Relaxed structures: PbO2

A uniaxial stress strained PbO2 along [111]. Positive strain is tensile. The atoms and the rest of the lattice relaxed, so that the only stress is the imposed one.

PbO2 (Pa-3), relaxed in PBEsol (GPAW):
{"group": "Pa-3", "cell": {"a": 5.361}, "sites": [["O", "8c", 0.1637, 0.6637, 0.8363], ["Pb", "4a", 0, 0, 0]]}

PbO2 (Pa-3), relaxed in LDA (VASP):
{"group": "Pa-3", "cell": {"a": 5.332}, "sites": [["O", "8c", 0.1641, 0.6641, 0.8359], ["Pb", "4a", 0, 0, 0]]}

PbO2 (Pa-3), relaxed in GAM (VASP):
{"group": "Pa-3", "cell": {"a": 5.489}, "sites": [["O", "8c", 0.1632, 0.6632, 0.8368], ["Pb", "4a", 0, 0, 0]]}

PbO2 (Pa-3), +1% uniaxial strain along [111], relaxed in r2SCAN (VASP):
{"group": "R-3", "cell": {"a": 7.583, "c": 9.407}, "sites": [["O", "6c", 0, 0, 0.337], ["O", "18f", 0.0514, 0.2757, 0.1125], ["Pb", "3a", 0, 0, 0], ["Pb", "9e", 0, 0.5, 0]]}

PbO2 (Pa-3), +1% uniaxial strain along [111], relaxed in PBEsol (GPAW):
{"group": "R-3", "cell": {"a": 7.559, "c": 9.378}, "sites": [["O", "6c", 0, 0, 0.3365], ["O", "18f", 0.0524, 0.2761, 0.1123], ["Pb", "3a", 0, 0, 0], ["Pb", "9e", 0, 0.5, 0]]}

PbO2 (Pa-3), +1% uniaxial strain along [111], relaxed in LDA (VASP):
{"group": "R-3", "cell": {"a": 7.518, "c": 9.327}, "sites": [["O", "6c", 0, 0, 0.3361], ["O", "18f", 0.053, 0.2764, 0.1122], ["Pb", "3a", 0, 0, 0], ["Pb", "9e", 0, 0.5, 0]]}

PbO2 (Pa-3), +1% uniaxial strain along [111], relaxed in GAM (VASP):
{"group": "R-3", "cell": {"a": 7.741, "c": 9.601}, "sites": [["O", "6c", 0, 0, 0.3369], ["O", "18f", 0.0515, 0.2757, 0.1124], ["Pb", "3a", 0, 0, 0], ["Pb", "9e", 0, 0.5, 0]]}

PbO2 (Pa-3), +2% uniaxial strain along [111], relaxed in r2SCAN (VASP):
{"group": "R-3", "cell": {"a": 7.562, "c": 9.5}, "sites": [["O", "6c", 0, 0, 0.337], ["O", "18f", 0.052, 0.276, 0.1125], ["Pb", "3a", 0, 0, 0], ["Pb", "9e", 0, 0.5, 0]]}

PbO2 (Pa-3), +2% uniaxial strain along [111], relaxed in PBEsol (GPAW):
{"group": "R-3", "cell": {"a": 7.538, "c": 9.471}, "sites": [["O", "6c", 0, 0, 0.3365], ["O", "18f", 0.0532, 0.2765, 0.1124], ["Pb", "3a", 0, 0, 0], ["Pb", "9e", 0, 0.5, 0]]}

PbO2 (Pa-3), +2% uniaxial strain along [111], relaxed in LDA (VASP):
{"group": "R-3", "cell": {"a": 7.497, "c": 9.419}, "sites": [["O", "6c", 0, 0, 0.3362], ["O", "18f", 0.0538, 0.2768, 0.1124], ["Pb", "3a", 0, 0, 0], ["Pb", "9e", 0, 0.5, 0]]}

PbO2 (Pa-3), +2% uniaxial strain along [111], relaxed in GAM (VASP):
{"group": "R-3", "cell": {"a": 7.722, "c": 9.696}, "sites": [["O", "6c", 0, 0, 0.3368], ["O", "18f", 0.0521, 0.2761, 0.1123], ["Pb", "3a", 0, 0, 0], ["Pb", "9e", 0, 0.5, 0]]}

PbO2 (Pa-3), +3% uniaxial strain along [111], relaxed in r2SCAN (VASP):
{"group": "R-3", "cell": {"a": 7.543, "c": 9.593}, "sites": [["O", "6c", 0, 0, 0.3367], ["O", "18f", 0.0527, 0.2765, 0.1125], ["Pb", "3a", 0, 0, 0], ["Pb", "9e", 0, 0.5, 0]]}

PbO2 (Pa-3), +3% uniaxial strain along [111], relaxed in PBEsol (GPAW):
{"group": "R-3", "cell": {"a": 7.519, "c": 9.564}, "sites": [["O", "6c", 0, 0, 0.3363], ["O", "18f", 0.054, 0.2769, 0.1124], ["Pb", "3a", 0, 0, 0], ["Pb", "9e", 0, 0.5, 0]]}

PbO2 (Pa-3), +3% uniaxial strain along [111], relaxed in LDA (VASP):
{"group": "R-3", "cell": {"a": 7.477, "c": 9.512}, "sites": [["O", "6c", 0, 0, 0.336], ["O", "18f", 0.0547, 0.2772, 0.1125], ["Pb", "3a", 0, 0, 0], ["Pb", "9e", 0, 0.5, 0]]}

PbO2 (Pa-3), +3% uniaxial strain along [111], relaxed in GAM (VASP):
{"group": "R-3", "cell": {"a": 7.703, "c": 9.791}, "sites": [["O", "6c", 0, 0, 0.3365], ["O", "18f", 0.0527, 0.2765, 0.1122], ["Pb", "3a", 0, 0, 0], ["Pb", "9e", 0, 0.5, 0]]}

PbO2 (Pa-3), +3% uniaxial strain along [111], other dimensions held, relaxed in r2SCAN (VASP):
{"group": "R-3", "cell": {"a": 7.605, "c": 9.593}, "sites": [["O", "6c", 0, 0, 0.3362], ["O", "18f", 0.0527, 0.2765, 0.1122], ["Pb", "3a", 0, 0, 0], ["Pb", "9e", 0, 0.5, 0]]}

PbO2 (Pa-3), +3% uniaxial strain along [111], other dimensions held, relaxed in PBEsol (GPAW):
{"group": "R-3", "cell": {"a": 7.581, "c": 9.564}, "sites": [["O", "6c", 0, 0, 0.3355], ["O", "18f", 0.0544, 0.2772, 0.112], ["Pb", "3a", 0, 0, 0], ["Pb", "9e", 0, 0.5, 0]]}

PbO2 (Pa-3), +3% uniaxial strain along [111], other dimensions held, relaxed in LDA (VASP):
{"group": "R-3", "cell": {"a": 7.54, "c": 9.512}, "sites": [["O", "6c", 0, 0, 0.335], ["O", "18f", 0.0554, 0.2776, 0.112], ["Pb", "3a", 0, 0, 0], ["Pb", "9e", 0, 0.5, 0]]}

PbO2 (Pa-3), +3% uniaxial strain along [111], other dimensions held, relaxed in GAM (VASP):
{"group": "R-3", "cell": {"a": 7.762, "c": 9.791}, "sites": [["O", "6c", 0, 0, 0.3357], ["O", "18f", 0.0533, 0.2768, 0.1119], ["Pb", "3a", 0, 0, 0], ["Pb", "9e", 0, 0.5, 0]]}
